Relaxed surfaces of Cs6K6Ta6Ge8Si4O45 (P1)

Miller indices refer to the conventional cell with roughly a = 5.5 Å, b = 5.5 Å, c = 45.4 Å, alpha = 100.7°, beta = 100.7°, gamma = 58.8°. A slab's termination, or an adsorbate's site, needn't be the most stable one. Unless it was free, the lattice is the bulk crystal's, which may come from another functional.

A (001) slab (12 Cs, 16 Ge, 12 K, 90 O, 8 Si and 12 Ta atoms), relaxed in r2SCAN with the first 120 atoms held:
150
Lattice="5.5728 0 0 0.0124 9.5813 0 0 0 60.8153" pbc="T T F"
O 5.568 1.366 13.1
O 2.788 6.157 13.1
O 1.407 3.704 13.693
O 4.2 8.494 13.693
O 4.233 3.741 13.765
O 1.453 8.531 13.765
Ge 2.8 4.683 14.003
Ge 0.02 9.473 14.003
Cs 2.789 1.443 15.243
Cs 0.009 6.234 15.243
O 5.535 0.364 15.701
O 2.755 5.155 15.701
Ge 0.032 0.021 17.441
Ge 2.825 4.811 17.441
O 2.649 3.11 17.687
O 5.441 7.901 17.687
O 1.588 0.57 17.962
O 4.381 5.361 17.962
O 4.316 0.924 18.156
O 1.535 5.715 18.156
Ta 2.757 1.696 19.072
Ta 5.55 6.487 19.072
O 1.214 2.436 20.009
O 4.007 7.227 20.009
O 3.926 2.82 20.194
O 1.146 7.61 20.194
O 2.871 0.266 20.467
O 0.091 5.057 20.467
Ge 5.5 3.337 20.802
Ge 2.719 8.128 20.802
K 5.518 0.218 21.386
K 2.738 5.008 21.386
O 0.004 3.039 22.48
O 2.797 7.829 22.48
Cs 2.752 1.745 23.191
Cs 5.544 6.536 23.191
O 2.787 4.676 23.976
O 5.58 9.467 23.976
K 5.543 3.425 25.029
K 2.763 8.216 25.029
Ge 5.545 0.19 25.641
Ge 2.765 4.981 25.641
O 1.387 1.118 26.135
O 4.116 1.108 26.11
O 1.335 5.898 26.11
O 4.179 5.908 26.135
O 2.761 3.468 26.535
O 5.553 8.258 26.535
Ta 2.762 1.741 27.4
Ta 5.555 6.531 27.4
O 5.558 4.742 28.308
O 2.778 9.532 28.308
O 1.323 2.418 28.603
O 4.221 2.414 28.583
O 1.441 7.204 28.583
O 4.115 7.208 28.603
Si 5.555 3.257 28.97
Si 2.774 8.048 28.97
Cs 5.547 0.043 30.104
Cs 2.767 4.833 30.104
O 5.544 3.445 30.594
O 2.764 8.236 30.594
Si 5.551 3.337 32.24
Si 2.771 8.127 32.24
O 5.553 1.76 32.625
O 2.773 6.551 32.625
O 1.329 4.077 32.757
O 4.203 4.074 32.768
O 1.423 8.864 32.768
O 4.121 8.867 32.757
Ta 5.543 0.174 33.822
Ta 2.763 4.964 33.822
O 4.187 1.025 34.939
O 1.407 5.815 34.939
O 1.321 1.018 34.954
O 4.114 5.809 34.954
O 2.753 3.47 35.114
O 5.545 8.26 35.114
Ge 2.756 1.787 35.609
Ge 5.549 6.578 35.609
K 5.542 3.41 36.045
K 2.762 8.201 36.045
O 2.765 1.638 37.299
O 5.558 6.428 37.299
Cs 5.539 0.206 37.915
Cs 2.759 4.997 37.915
O 5.557 3.201 38.661
O 2.776 7.992 38.661
K 2.751 1.91 39.829
K 5.544 6.7 39.829
Ge 5.542 3.467 40.331
Ge 2.762 8.257 40.331
O 4.117 4.373 40.836
O 1.337 9.163 40.836
O 1.385 4.377 40.854
O 4.178 9.168 40.854
O 5.536 1.94 41.207
O 2.756 6.731 41.207
Ta 5.539 0.23 42.107
Ta 2.759 5.021 42.107
O 2.762 3.243 43.035
O 5.554 8.034 43.035
O 1.422 0.919 43.287
O 4.099 0.921 43.304
O 1.319 5.712 43.304
O 4.215 5.71 43.287
Si 2.758 1.754 43.684
Si 5.55 6.544 43.684
Cs 5.545 3.331 44.813
Cs 2.765 8.122 44.813
O 2.747 1.927 45.309
O 5.54 6.718 45.309
Si 2.759 1.821 46.955
Si 5.552 6.612 46.955
O 2.726 0.244 47.337
O 5.518 5.034 47.337
O 4.133 2.526 47.461
O 1.432 2.592 47.489
O 1.353 7.317 47.461
O 4.225 7.382 47.489
Cs 2.774 7.811 8.239
O 0.073 6.325 8.958
O 2.813 0.952 9.161
K 5.547 0.316 10.154
K 2.745 4.891 10.408
Ge 5.563 6.536 10.641
Ge 2.773 1.632 10.715
O 4.111 7.472 11.034
O 1.361 2.643 11.057
O 4.142 2.684 11.116
O 1.362 7.547 11.128
O 5.572 5.026 11.599
O 2.786 0.278 11.841
Ta 5.569 3.214 12.379
Ta 2.786 8.025 12.42
Ta 5.535 3.456 48.536
Ta 2.759 8.229 48.578
O 4.141 4.271 49.613
O 1.359 9.049 49.648
O 1.262 4.361 49.674
O 4.115 9.103 49.668
O 5.566 1.952 49.769
O 2.779 6.712 49.853
Ge 5.532 0.296 50.365
Ge 2.74 5.021 50.364
K 2.747 1.81 50.515
K 5.527 6.745 50.511
O 5.54 0.413 52.045
O 2.77 4.618 52.014
Cs 5.543 3.353 52.688

A (001) slab (12 Cs, 16 Ge, 12 K, 90 O, 8 Si and 12 Ta atoms), relaxed in r2SCAN with the first 120 atoms held:
150
Lattice="5.5728 0 0 0.0124 9.5813 0 0 0 60.8153" pbc="T T F"
O 2.8 2.89 13.309
O 0.02 7.68 13.309
O 1.461 0.566 13.562
O 4.138 0.568 13.579
O 1.358 5.358 13.579
O 4.253 5.356 13.562
Si 2.796 1.4 13.959
Si 0.016 6.191 13.959
Cs 0.011 2.978 15.087
Cs 2.803 7.768 15.087
O 2.786 1.574 15.584
O 5.578 6.364 15.584
Si 2.798 1.467 17.229
Si 0.018 6.258 17.229
O 5.557 4.681 17.612
O 2.777 9.472 17.612
O 4.171 2.173 17.736
O 1.391 6.963 17.736
O 1.471 2.238 17.764
O 4.264 7.029 17.764
Ta 5.576 3.095 18.808
Ta 2.796 7.886 18.808
O 4.179 3.891 19.912
O 1.398 8.681 19.912
O 1.31 3.998 19.952
O 4.103 8.788 19.952
O 0.047 1.603 20.106
O 2.84 6.394 20.106
Ge 2.783 4.709 20.586
Ge 5.575 9.5 20.586
K 2.779 1.548 21.105
K 5.572 6.338 21.105
O 2.805 4.547 22.278
O 0.025 9.338 22.278
Cs 5.559 3.154 22.9
Cs 2.779 7.944 22.9
O 2.83 1.261 23.753
O 0.05 6.051 23.753
K 5.539 0.15 24.797
K 2.759 4.941 24.797
Ge 2.772 1.687 25.393
Ge 5.565 6.478 25.393
O 1.344 2.663 25.761
O 4.143 2.716 25.833
O 1.362 7.506 25.833
O 4.137 7.453 25.761
O 2.781 0.239 26.407
O 5.574 5.029 26.407
Ta 5.568 3.216 27.102
Ta 2.788 8.006 27.102
O 5.568 1.366 27.81
O 2.788 6.157 27.81
O 1.407 3.704 28.403
O 4.2 8.494 28.403
O 4.233 3.741 28.475
O 1.453 8.531 28.475
Ge 2.8 4.683 28.713
Ge 0.02 9.473 28.713
Cs 2.789 1.443 29.953
Cs 0.009 6.234 29.953
O 5.535 0.364 30.411
O 2.755 5.155 30.411
Ge 0.032 0.021 32.15
Ge 2.825 4.811 32.15
O 2.649 3.11 32.397
O 5.441 7.901 32.397
O 1.588 0.57 32.672
O 4.381 5.361 32.672
O 4.316 0.924 32.866
O 1.535 5.715 32.866
Ta 2.757 1.696 33.782
Ta 5.55 6.487 33.782
O 1.214 2.436 34.719
O 4.007 7.227 34.719
O 3.926 2.82 34.904
O 1.146 7.61 34.904
O 2.871 0.266 35.177
O 0.091 5.057 35.177
Ge 5.5 3.337 35.512
Ge 2.719 8.128 35.512
K 5.518 0.218 36.096
K 2.738 5.008 36.096
O 0.004 3.039 37.189
O 2.797 7.829 37.189
Cs 2.752 1.745 37.901
Cs 5.544 6.536 37.901
O 2.787 4.676 38.686
O 5.58 9.467 38.686
K 5.543 3.425 39.739
K 2.763 8.216 39.739
Ge 5.545 0.19 40.351
Ge 2.765 4.981 40.351
O 1.387 1.118 40.845
O 4.116 1.108 40.82
O 1.335 5.898 40.82
O 4.179 5.908 40.845
O 2.761 3.468 41.245
O 5.553 8.258 41.245
Ta 2.762 1.741 42.11
Ta 5.555 6.531 42.11
O 5.558 4.742 43.018
O 2.778 9.532 43.018
O 1.323 2.418 43.313
O 4.221 2.414 43.293
O 1.441 7.204 43.293
O 4.115 7.208 43.313
Si 5.555 3.257 43.68
Si 2.774 8.048 43.68
Cs 5.547 0.043 44.814
Cs 2.767 4.833 44.814
O 5.544 3.445 45.304
O 2.764 8.236 45.304
Si 5.551 3.337 46.95
Si 2.771 8.127 46.95
O 5.553 1.76 47.335
O 2.773 6.551 47.335
O 1.329 4.077 47.467
O 4.203 4.074 47.478
O 1.423 8.864 47.478
O 4.121 8.867 47.467
Cs 0.018 9.282 8.203
O 2.814 7.95 8.873
O 0.023 2.51 9.015
K 2.792 1.685 10.173
Ge 0.008 3.067 10.612
K 0.009 6.309 10.55
Ge 2.8 7.958 10.57
O 1.413 4.017 11.121
O 4.17 4.015 11.104
O 1.359 8.825 11.107
O 4.231 8.83 11.127
O 2.795 6.389 11.411
O 5.573 1.631 11.616
Ta 2.798 4.667 12.362
Ta 0.017 9.477 12.41
Ta 2.762 4.971 48.534
Ta 5.543 0.166 48.576
O 4.163 1.014 49.65
O 1.413 5.835 49.633
O 1.346 1.009 49.664
O 4.105 5.83 49.651
O 2.752 3.467 49.764
O 5.547 8.229 49.849
Ge 2.757 1.813 50.365
Ge 5.549 6.538 50.364
K 5.542 3.325 50.518
K 2.762 8.256 50.481
O 2.767 1.935 52.045
O 5.558 6.137 52.014
Cs 2.764 4.879 52.683

A (001) slab (6 Cs, 8 Ge, 6 K, 45 O, 4 Si and 6 Ta atoms), relaxed in r2SCAN with the first 59 atoms held:
75
Lattice="5.5389 0 0 -2.7417 4.8199 0 0 0 59.9618" pbc="T T F"
O 3.042 3.076 12.84
O 1.631 0.719 12.911
Ge -2.645 4.772 13.149
Cs 0.152 3.137 14.389
O 5.205 0.15 14.847
Ge -0.002 0.038 16.587
O -1.36 3.852 16.833
O 0.304 1.66 17.108
O 1.367 4.197 17.302
Ta -0.083 3.236 18.219
O 4.041 2.273 19.156
O -0.468 4.811 19.34
O 1.211 2.617 19.614
Ge 2.616 1.612 19.949
K 5.323 0.062 20.532
O 2.913 1.529 21.626
Cs -0.128 3.256 22.337
O -2.645 4.757 23.122
K 2.561 1.693 24.175
Ge 5.36 0.071 24.788
O -0.271 1.76 25.281
O 1.108 4.116 25.257
O -1.614 4.128 25.682
Ta -0.119 3.263 26.546
O 1.43 2.367 27.455
O 2.773 0.043 27.73
O 4.112 2.358 27.75
Si 2.713 1.619 28.117
Cs 2.747 4.819 29.25
O 2.545 1.705 29.741
Si 2.642 1.656 31.386
O 4.007 0.866 31.771
O 1.328 0.86 31.914
O 2.68 3.195 31.904
Ta 5.374 0.061 32.969
O -0.218 1.654 34.101
O 1.215 4.136 34.086
O -1.619 4.122 34.26
Ge -0.162 3.281 34.755
K 2.574 1.685 35.192
O -0.028 3.214 36.446
Cs 5.344 0.075 37.062
O 2.762 1.593 37.808
K -0.271 3.338 38.976
Ge 2.525 1.714 39.478
O 1.026 0.936 39.983
O 2.448 3.395 40.001
O 3.842 0.943 40.353
Ta 5.323 0.087 41.253
O -1.419 4.016 42.181
O -0.081 1.691 42.434
O 1.261 4.008 42.45
Si -0.133 3.265 42.831
Cs 2.644 1.648 43.959
O -0.288 3.343 44.456
Si -0.19 3.301 46.101
O 1.157 2.48 46.484
O 2.631 0.023 46.608
O 4.016 2.54 46.636
O 0.48 3.005 8.315
K 5.324 0.122 8.741
Ge -0.078 3.255 9.917
O 3.892 2.503 10.187
O 2.416 0.142 10.265
O 1.15 2.561 10.962
Ta 2.755 1.612 11.524
O 4.334 0.687 12.275
Ta 2.539 1.701 47.672
O 1.136 0.921 48.82
O 2.464 3.286 48.855
O 3.839 0.956 48.993
K -0.261 3.321 49.278
Ge 5.283 0.097 49.52
O 5.405 0.049 51.22
Cs 2.525 1.709 51.791
